Relaxed structures from a DFT study of Cr on Ru's site at the top of the slip by 1/3[1-100] on (0001) in Ru (P63/mmc)

They can include metastable forms and reference structures, such as a clean host or a free molecule. Learned potentials proposed many of the starting structures, and made any amorphous part.

A guest at one site (CrRu119, net moment 1.4 μB), relaxed in r2SCAN with the slip held:
120
Lattice="8.1128 -4.6839 0 0 9.3679 0 0 0.8743 21.4274" pbc="T T T"
Ru 5.409 -1.562 0.994
Cr 1.352 0.782 0.991
Ru 4.049 0.775 0.994
Ru 6.761 0.781 0.994
Ru 0.009 3.118 0.994
Ru 2.695 3.118 0.994
Ru 5.408 3.122 0.994
Ru 1.352 5.465 0.994
Ru 4.056 5.464 0.994
Ru 6.768 5.459 0.994
Ru 0 7.816 0.994
Ru 2.704 7.816 0.994
Ru 4.053 -0.778 3.136
Ru 6.761 -0.782 3.137
Ru 0.008 1.557 3.137
Ru 2.696 1.557 3.137
Ru 5.408 1.562 3.139
Ru 1.352 3.901 3.137
Ru 4.057 3.902 3.137
Ru 6.764 3.905 3.136
Ru 0 6.246 3.139
Ru 2.704 6.246 3.139
Ru 5.41 6.246 3.139
Ru 1.352 8.594 3.138
Ru 5.409 -1.561 5.255
Ru 1.352 0.78 5.252
Ru 4.055 0.779 5.259
Ru 6.761 0.78 5.257
Ru 0.001 3.124 5.258
Ru 2.703 3.124 5.258
Ru 5.408 3.123 5.255
Ru 8.11 3.123 5.26
Ru 1.352 5.466 5.254
Ru 4.056 5.464 5.257
Ru 6.762 5.463 5.259
Ru 2.707 7.807 5.26
Ru 8.112 -3.119 7.362
Ru 4.054 -0.78 7.359
Ru 6.76 -0.781 7.362
Ru 2.705 1.565 7.362
Ru 5.409 1.56 7.362
Ru 1.352 3.903 7.355
Ru 4.057 3.903 7.362
Ru 6.763 3.904 7.359
Ru 0 6.244 7.362
Ru 2.705 6.244 7.362
Ru 5.408 6.244 7.362
Ru 1.352 8.585 7.361
Ru 6.76 -3.029 9.665
Ru 2.705 -0.686 9.666
Ru 5.409 -0.687 9.664
Ru 1.352 1.651 9.664
Ru 4.057 1.655 9.665
Ru 6.76 1.656 9.667
Ru 0 3.997 9.664
Ru 2.704 3.997 9.664
Ru 5.408 3.997 9.664
Ru 1.352 6.34 9.667
Ru 4.057 6.34 9.667
Ru 0 8.681 9.666
Ru 5.409 -2.248 11.77
Ru 1.352 0.094 11.77
Ru 4.056 0.094 11.77
Ru 6.762 0.093 11.769
Ru 0.001 2.436 11.768
Ru 2.703 2.436 11.768
Ru 5.408 2.436 11.77
Ru 1.352 4.777 11.769
Ru 4.056 4.777 11.769
Ru 6.761 4.778 11.77
Ru 0 7.12 11.77
Ru 2.705 7.12 11.77
Ru 6.762 -3.03 13.888
Ru 2.705 -0.686 13.888
Ru 5.408 -0.687 13.888
Ru 1.352 1.655 13.894
Ru 4.055 1.654 13.888
Ru 6.76 1.655 13.888
Ru 0.001 3.997 13.887
Ru 2.703 3.997 13.887
Ru 5.409 3.997 13.888
Ru 1.352 6.339 13.888
Ru 4.057 6.339 13.888
Ru 0 8.682 13.888
Ru 5.408 -2.249 16.033
Ru 1.352 0.093 16.034
Ru 4.056 0.094 16.037
Ru 6.761 0.094 16.033
Ru 0 2.436 16.034
Ru 2.704 2.436 16.034
Ru 5.409 2.435 16.033
Ru 1.352 4.778 16.036
Ru 4.056 4.778 16.033
Ru 6.761 4.778 16.037
Ru -0.001 7.119 16.033
Ru 2.705 7.119 16.033
Ru 6.761 -3.031 18.164
Ru 2.707 -0.686 18.164
Ru 5.409 -0.687 18.169
Ru 1.352 1.655 18.176
Ru 4.056 1.653 18.164
Ru 6.761 1.655 18.167
Ru 0.002 3.998 18.164
Ru 2.702 3.998 18.164
Ru 5.408 3.997 18.169
Ru 8.11 3.998 18.164
Ru 1.352 6.34 18.168
Ru 4.057 6.339 18.167
Ru 5.41 -2.248 20.29
Ru 1.352 0.102 20.292
Ru 4.054 0.095 20.294
Ru 6.761 0.092 20.29
Ru 0.007 2.431 20.292
Ru 2.697 2.431 20.292
Ru 5.407 2.436 20.29
Ru 1.352 4.775 20.292
Ru 4.057 4.776 20.29
Ru 6.763 4.779 20.294
Ru 0.001 7.12 20.289
Ru 2.703 7.12 20.289

A guest at one site (CrRu119, net moment 1.6 μB), relaxed in r2SCAN with the slip held:
120
Lattice="8.1128 -4.6839 0 0 9.3679 0 0 0.8743 21.4274" pbc="T T T"
Ru 5.409 -1.562 0.993
Ru 1.352 0.78 0.996
Ru 4.056 0.78 0.996
Ru 6.762 0.781 0.994
Ru 0 3.123 1.001
Ru 2.704 3.123 0.991
Ru 5.408 3.123 1.001
Ru 1.351 5.465 0.994
Ru 4.057 5.465 0.994
Ru 6.759 5.465 0.994
Ru 0 7.806 0.993
Ru 2.704 7.808 0.997
Ru 4.054 -0.782 3.139
Ru 6.761 -0.782 3.143
Ru 0 1.563 3.133
Ru 2.704 1.562 3.148
Ru 5.408 1.563 3.133
Ru 1.35 3.903 3.134
Ru 4.058 3.903 3.134
Ru 6.76 3.902 3.143
Ru 0.001 6.246 3.141
Ru 2.704 6.247 3.143
Ru 5.408 6.246 3.141
Ru 1.355 8.586 3.139
Ru 2.704 3.12 5.248
Ru 5.407 -1.562 5.258
Ru 1.359 0.786 5.265
Ru 4.049 0.786 5.265
Ru 6.76 0.778 5.254
Ru 0.007 3.12 5.265
Ru 5.402 3.12 5.265
Ru 1.352 5.464 5.258
Ru 4.057 5.464 5.258
Ru 6.761 5.462 5.254
Ru 0.001 7.806 5.258
Ru 2.704 7.811 5.267
Ru 8.099 -3.121 7.355
Ru 4.057 -0.775 7.375
Ru 6.761 -0.781 7.361
Cr 2.704 1.552 7.382
Ru 5.423 1.563 7.355
Ru 8.111 1.56 7.358
Ru 1.35 3.904 7.37
Ru 4.058 3.904 7.37
Ru 6.761 3.903 7.361
Ru 2.704 6.242 7.36
Ru 5.411 6.244 7.358
Ru 1.352 8.593 7.375
Ru 6.761 -3.027 9.667
Ru 2.704 -0.687 9.663
Ru 5.411 -0.687 9.669
Ru 1.346 1.655 9.656
Ru 4.063 1.655 9.656
Ru 6.76 1.657 9.667
Ru -0.001 3.997 9.666
Ru 2.704 3.988 9.656
Ru 5.409 3.997 9.666
Ru 8.111 3.997 9.669
Ru 1.353 6.34 9.663
Ru 4.056 6.34 9.663
Ru 5.408 -2.248 11.77
Ru 1.354 0.093 11.769
Ru 4.055 0.093 11.769
Ru 6.76 0.093 11.771
Ru 0.004 2.435 11.766
Ru 2.704 2.435 11.763
Ru 5.405 2.435 11.766
Ru 1.354 4.778 11.768
Ru 4.055 4.778 11.768
Ru 6.761 4.777 11.771
Ru 0 7.12 11.77
Ru 2.704 7.12 11.768
Ru 6.761 -3.028 13.886
Ru 2.704 -0.687 13.889
Ru 5.408 -0.687 13.886
Ru 1.354 1.655 13.888
Ru 4.054 1.655 13.888
Ru 6.761 1.656 13.886
Ru 0.001 3.997 13.886
Ru 2.704 3.995 13.884
Ru 5.408 3.997 13.886
Ru 1.352 6.339 13.887
Ru 4.057 6.339 13.887
Ru 0.001 8.681 13.886
Ru 5.409 -2.248 16.034
Ru 1.352 0.093 16.033
Ru 4.057 0.093 16.033
Ru 6.761 0.093 16.033
Ru 0 2.436 16.031
Ru 2.704 2.437 16.034
Ru 5.408 2.436 16.031
Ru 1.352 4.777 16.033
Ru 4.057 4.777 16.033
Ru 6.761 4.777 16.033
Ru -0.001 7.12 16.034
Ru 2.704 7.12 16.033
Ru 6.761 -3.029 18.166
Ru 2.704 -0.686 18.167
Ru 5.408 -0.687 18.166
Ru 1.353 1.655 18.165
Ru 4.056 1.655 18.165
Ru 6.76 1.655 18.166
Ru 0 3.996 18.167
Ru 2.704 3.997 18.161
Ru 5.408 3.996 18.167
Ru 1.352 6.339 18.166
Ru 4.057 6.339 18.166
Ru 0.001 8.681 18.166
Ru 5.409 -2.248 20.289
Ru 1.353 0.093 20.289
Ru 4.056 0.093 20.289
Ru 6.762 0.093 20.289
Ru 0.001 2.436 20.287
Ru 2.704 2.437 20.298
Ru 5.407 2.436 20.287
Ru 1.352 4.777 20.288
Ru 4.057 4.777 20.288
Ru 6.76 4.777 20.289
Ru 0 7.12 20.289
Ru 2.704 7.12 20.287

A guest at one site (CrRu119, net moment 0.6 μB), relaxed in r2SCAN with the slip held:
120
Lattice="8.1128 -4.6839 0 0 9.3679 0 0 0.8743 21.4274" pbc="T T T"
Ru 5.409 -1.561 0.996
Ru 1.352 0.779 1.007
Ru 4.057 0.779 0.993
Ru 6.76 0.78 0.996
Ru 0.001 3.124 0.993
Ru 2.703 3.124 0.993
Ru 5.408 3.123 0.996
Ru 8.111 3.123 0.992
Ru 1.352 5.465 0.997
Ru 4.057 5.464 0.996
Ru 6.761 5.463 0.993
Ru 2.706 7.807 0.992
Ru 4.054 -0.779 3.143
Ru 6.761 -0.782 3.143
Ru 0.01 1.555 3.145
Ru 2.694 1.555 3.145
Ru 5.407 1.562 3.142
Ru 1.352 3.902 3.142
Ru 4.056 3.902 3.143
Ru 6.763 3.905 3.143
Ru 0.001 6.246 3.143
Ru 2.703 6.246 3.143
Ru 5.41 6.245 3.142
Ru 1.352 8.599 3.147
Ru 5.408 -1.561 5.257
Cr 1.352 0.783 5.276
Ru 4.043 0.775 5.258
Ru 6.761 0.78 5.257
Ru 0.01 3.117 5.257
Ru 2.694 3.117 5.257
Ru 5.409 3.123 5.257
Ru 1.352 5.465 5.259
Ru 4.056 5.464 5.257
Ru 6.774 5.459 5.258
Ru 0.001 7.817 5.258
Ru 2.704 7.817 5.258
Ru 0.014 1.551 7.348
Ru 2.69 1.551 7.348
Ru 1.352 8.606 7.342
Ru 4.052 -0.778 7.362
Ru 6.762 -0.782 7.359
Ru 5.411 1.56 7.357
Ru 8.11 1.563 7.362
Ru 1.352 3.899 7.364
Ru 4.055 3.902 7.359
Ru 6.765 3.906 7.362
Ru 2.707 6.247 7.362
Ru 5.406 6.244 7.357
Ru 6.762 -3.027 9.66
Ru 2.705 -0.686 9.667
Ru 5.409 -0.687 9.664
Ru 1.352 1.651 9.66
Ru 4.055 1.657 9.66
Ru 6.761 1.655 9.666
Ru 0 3.997 9.666
Ru 2.704 3.997 9.666
Ru 5.408 3.997 9.664
Ru 1.352 6.337 9.665
Ru 4.056 6.338 9.666
Ru -0.001 8.682 9.667
Ru 5.41 -2.249 11.767
Ru 1.352 0.095 11.768
Ru 4.055 0.094 11.766
Ru 6.761 0.093 11.768
Ru 0.001 2.436 11.769
Ru 2.703 2.436 11.769
Ru 5.407 2.435 11.767
Ru 1.352 4.779 11.77
Ru 4.056 4.777 11.768
Ru 6.762 4.778 11.766
Ru 0 7.119 11.769
Ru 2.705 7.119 11.769
Ru 6.761 -3.029 13.886
Ru 2.705 -0.687 13.887
Ru 5.408 -0.687 13.886
Ru 1.352 1.654 13.887
Ru 4.056 1.655 13.886
Ru 6.76 1.655 13.888
Ru 0 3.997 13.887
Ru 2.705 3.997 13.887
Ru 5.409 3.997 13.886
Ru 1.352 6.339 13.888
Ru 4.057 6.339 13.888
Ru 0 8.681 13.887
Ru 5.409 -2.248 16.033
Ru 1.352 0.094 16.033
Ru 4.056 0.094 16.034
Ru 6.761 0.094 16.033
Ru 0 2.435 16.032
Ru 2.704 2.435 16.032
Ru 5.409 2.436 16.033
Ru 8.112 2.436 16.034
Ru 1.352 4.777 16.034
Ru 4.056 4.778 16.033
Ru 6.761 4.778 16.034
Ru 2.705 7.12 16.034
Ru 6.762 -3.03 18.167
Ru 2.704 -0.686 18.167
Ru 5.408 -0.687 18.166
Ru 1.352 1.655 18.171
Ru 4.055 1.654 18.167
Ru 6.761 1.655 18.167
Ru 0.001 3.997 18.166
Ru 2.704 3.997 18.166
Ru 5.409 3.997 18.166
Ru 1.352 6.338 18.167
Ru 4.057 6.339 18.167
Ru 0 8.682 18.167
Ru 5.408 -2.249 20.289
Ru 1.352 0.095 20.292
Ru 4.055 0.094 20.293
Ru 6.761 0.094 20.288
Ru 0.001 2.436 20.292
Ru 2.704 2.436 20.292
Ru 5.409 2.435 20.289
Ru 1.352 4.777 20.293
Ru 4.056 4.778 20.288
Ru 6.762 4.778 20.293
Ru -0.001 7.119 20.289
Ru 2.705 7.119 20.289

A guest at one site (CrRu119, net moment 0.8 μB), relaxed in r2SCAN with the slip held:
120
Lattice="8.1128 -4.6839 0 0 9.3679 0 0 0.8743 21.4274" pbc="T T T"
Ru 5.408 -1.56 0.995
Ru 1.361 0.786 1
Ru 4.048 0.786 1
Ru 6.759 0.78 0.995
Ru 0.002 3.122 0.998
Ru 2.704 3.112 1.002
Ru 5.407 3.122 0.998
Ru 1.353 5.464 0.995
Ru 4.056 5.464 0.995
Ru 6.762 5.464 0.995
Ru 0 7.808 0.995
Ru 2.704 7.808 0.996
Ru 4.047 -0.775 3.139
Ru 6.76 -0.781 3.14
Ru 0.009 1.567 3.139
Cr 2.704 1.561 3.142
Ru 5.4 1.567 3.139
Ru 1.352 3.893 3.139
Ru 4.057 3.893 3.139
Ru 6.761 3.903 3.14
Ru 0 6.245 3.14
Ru 2.704 6.244 3.139
Ru 5.408 6.245 3.14
Ru 1.361 8.592 3.139
Ru 2.704 3.111 5.248
Ru 5.408 -1.559 5.256
Ru 1.362 0.785 5.251
Ru 4.046 0.785 5.251
Ru 6.758 0.779 5.257
Ru 0.002 3.122 5.255
Ru 5.407 3.122 5.255
Ru 1.354 5.465 5.256
Ru 4.054 5.465 5.256
Ru 6.763 5.463 5.257
Ru 0 7.808 5.256
Ru 2.704 7.808 5.255
Ru 2.704 1.564 7.348
Ru 8.108 -3.123 7.363
Ru 4.056 -0.781 7.364
Ru 6.761 -0.783 7.358
Ru 5.413 1.561 7.363
Ru 1.353 3.903 7.364
Ru 4.056 3.903 7.364
Ru 6.761 3.901 7.358
Ru 0 6.246 7.359
Ru 2.704 6.247 7.358
Ru 5.409 6.246 7.359
Ru 1.353 8.587 7.364
Ru 6.761 -3.028 9.664
Ru 2.704 -0.689 9.667
Ru 5.409 -0.686 9.666
Ru 1.353 1.654 9.664
Ru 4.055 1.654 9.664
Ru 6.761 1.656 9.664
Ru 0.002 3.998 9.664
Ru 2.704 3.995 9.663
Ru 5.407 3.998 9.664
Ru 1.352 6.34 9.664
Ru 4.057 6.34 9.664
Ru -0.001 8.682 9.666
Ru 5.409 -2.248 11.77
Ru 1.352 0.093 11.769
Ru 4.056 0.093 11.769
Ru 6.761 0.094 11.77
Ru 0.001 2.436 11.768
Ru 2.704 2.435 11.768
Ru 5.407 2.436 11.768
Ru 1.352 4.778 11.769
Ru 4.056 4.778 11.769
Ru 6.76 4.778 11.77
Ru 0 7.119 11.77
Ru 2.704 7.12 11.77
Ru 6.761 -3.029 13.887
Ru 2.704 -0.686 13.888
Ru 5.408 -0.687 13.888
Ru 1.353 1.655 13.887
Ru 4.055 1.655 13.887
Ru 6.76 1.655 13.887
Ru 0.001 3.997 13.888
Ru 2.704 3.997 13.887
Ru 5.408 3.997 13.888
Ru 1.352 6.339 13.888
Ru 4.057 6.339 13.888
Ru 0 8.681 13.888
Ru 5.409 -2.248 16.034
Ru 1.352 0.094 16.034
Ru 4.056 0.094 16.034
Ru 6.761 0.093 16.034
Ru 0.001 2.436 16.033
Ru 2.704 2.436 16.039
Ru 5.408 2.436 16.033
Ru 1.352 4.777 16.033
Ru 4.057 4.777 16.033
Ru 6.761 4.777 16.034
Ru 0 7.12 16.034
Ru 2.704 7.12 16.034
Ru 6.761 -3.029 18.166
Ru 2.704 -0.686 18.169
Ru 5.408 -0.687 18.166
Ru 1.353 1.655 18.168
Ru 4.056 1.655 18.168
Ru 6.761 1.655 18.166
Ru 0.002 3.996 18.169
Ru 2.704 3.997 18.167
Ru 5.407 3.996 18.169
Ru 1.352 6.339 18.166
Ru 4.057 6.339 18.166
Ru 0 8.681 18.166
Ru 5.409 -2.248 20.289
Ru 1.354 0.093 20.289
Ru 4.055 0.093 20.289
Ru 6.761 0.093 20.291
Ru 0 2.437 20.289
Ru 2.704 2.436 20.301
Ru 5.409 2.437 20.289
Ru 1.351 4.777 20.288
Ru 4.058 4.777 20.288
Ru 6.761 4.777 20.291
Ru 0 7.12 20.289
Ru 2.704 7.119 20.29

A guest at one site (CrRu119, net moment 0.9 μB), relaxed in r2SCAN with the slip held:
120
Lattice="8.1128 -4.6839 0 0 9.3679 0 0 0.8743 21.4274" pbc="T T T"
Ru 5.409 -1.561 0.991
Ru 1.352 0.78 0.982
Ru 4.057 0.779 0.996
Ru 6.761 0.78 0.993
Ru 0.002 3.124 0.995
Ru 2.703 3.124 0.995
Ru 5.409 3.123 0.991
Ru 8.111 3.123 0.996
Ru 1.352 5.465 0.991
Ru 4.057 5.464 0.993
Ru 6.76 5.463 0.996
Ru 2.706 7.807 0.996
Ru 4.055 -0.78 3.137
Ru 6.761 -0.78 3.14
Ru 0.001 1.561 3.138
Ru 2.704 1.561 3.138
Ru 5.409 1.561 3.14
Ru 8.112 1.561 3.139
Ru 1.352 3.902 3.137
Ru 4.056 3.904 3.14
Ru 6.762 3.904 3.137
Ru 2.705 6.245 3.139
Ru 5.408 6.245 3.14
Ru 1.352 8.587 3.138
Ru 5.408 -1.561 5.257
Ru 1.352 0.781 5.254
Ru 4.055 0.78 5.258
Ru 6.76 0.781 5.257
Ru 0 3.123 5.257
Ru 2.704 3.123 5.257
Ru 5.409 3.123 5.257
Ru 1.352 5.464 5.257
Ru 4.057 5.465 5.257
Ru 6.762 5.464 5.258
Ru 0 7.806 5.258
Ru 2.704 7.806 5.258
Ru 4.056 -0.781 7.362
Ru 6.761 -0.78 7.361
Ru 0 1.562 7.363
Ru 2.705 1.562 7.363
Ru 5.407 1.561 7.362
Ru 1.352 3.903 7.36
Ru 4.056 3.904 7.361
Ru 6.761 3.903 7.362
Ru 0 6.244 7.361
Ru 2.704 6.244 7.361
Ru 5.41 6.245 7.362
Ru 1.352 8.589 7.363
Ru 6.761 -3.03 9.666
Ru 2.704 -0.686 9.666
Ru 5.409 -0.686 9.666
Ru 1.352 1.654 9.671
Ru 4.056 1.654 9.666
Ru 6.761 1.655 9.667
Ru 0.001 3.996 9.665
Ru 2.703 3.996 9.665
Ru 5.408 3.998 9.666
Ru 1.352 6.339 9.667
Ru 4.056 6.339 9.667
Ru 0 8.682 9.666
Ru 5.409 -2.248 11.77
Ru 1.352 0.094 11.772
Ru 4.056 0.094 11.772
Ru 6.761 0.094 11.769
Ru 0.001 2.435 11.772
Ru 2.703 2.435 11.772
Ru 5.408 2.436 11.77
Ru 1.352 4.778 11.772
Ru 4.056 4.778 11.769
Ru 6.761 4.778 11.772
Ru 0 7.119 11.77
Ru 2.705 7.119 11.77
Ru 6.761 -3.031 13.887
Ru 2.706 -0.685 13.887
Ru 5.409 -0.687 13.89
Ru 1.352 1.654 13.9
Ru 4.056 1.653 13.887
Ru 6.76 1.654 13.888
Ru 0.002 3.998 13.886
Ru 2.703 3.998 13.886
Ru 5.408 3.997 13.89
Ru 8.111 3.998 13.887
Ru 1.352 6.339 13.89
Ru 4.057 6.338 13.888
Ru 5.41 -2.248 16.035
Ru 1.352 0.103 16.04
Ru 4.054 0.095 16.037
Ru 6.761 0.092 16.036
Ru 0.009 2.431 16.039
Ru 2.695 2.431 16.039
Ru 5.407 2.436 16.035
Ru 1.352 4.777 16.036
Ru 4.056 4.776 16.036
Ru 6.763 4.779 16.037
Ru 0.001 7.12 16.035
Ru 2.703 7.12 16.035
Ru 6.77 -3.034 18.166
Ru 2.704 -0.676 18.166
Ru 5.409 -0.687 18.166
Ru 4.047 1.65 18.166
Cr 1.352 1.655 18.165
Ru 6.761 1.655 18.166
Ru 0.01 3.991 18.165
Ru 2.695 3.991 18.165
Ru 5.408 3.997 18.166
Ru 1.352 6.34 18.167
Ru 4.056 6.339 18.166
Ru 0 8.692 18.166
Ru 5.41 -2.248 20.287
Ru 1.352 0.104 20.283
Ru 4.054 0.095 20.286
Ru 6.761 0.092 20.287
Ru 0.009 2.43 20.283
Ru 2.695 2.43 20.283
Ru 5.407 2.436 20.287
Ru 1.352 4.776 20.285
Ru 4.056 4.776 20.287
Ru 6.763 4.779 20.286
Ru 0.001 7.121 20.287
Ru 2.703 7.121 20.287
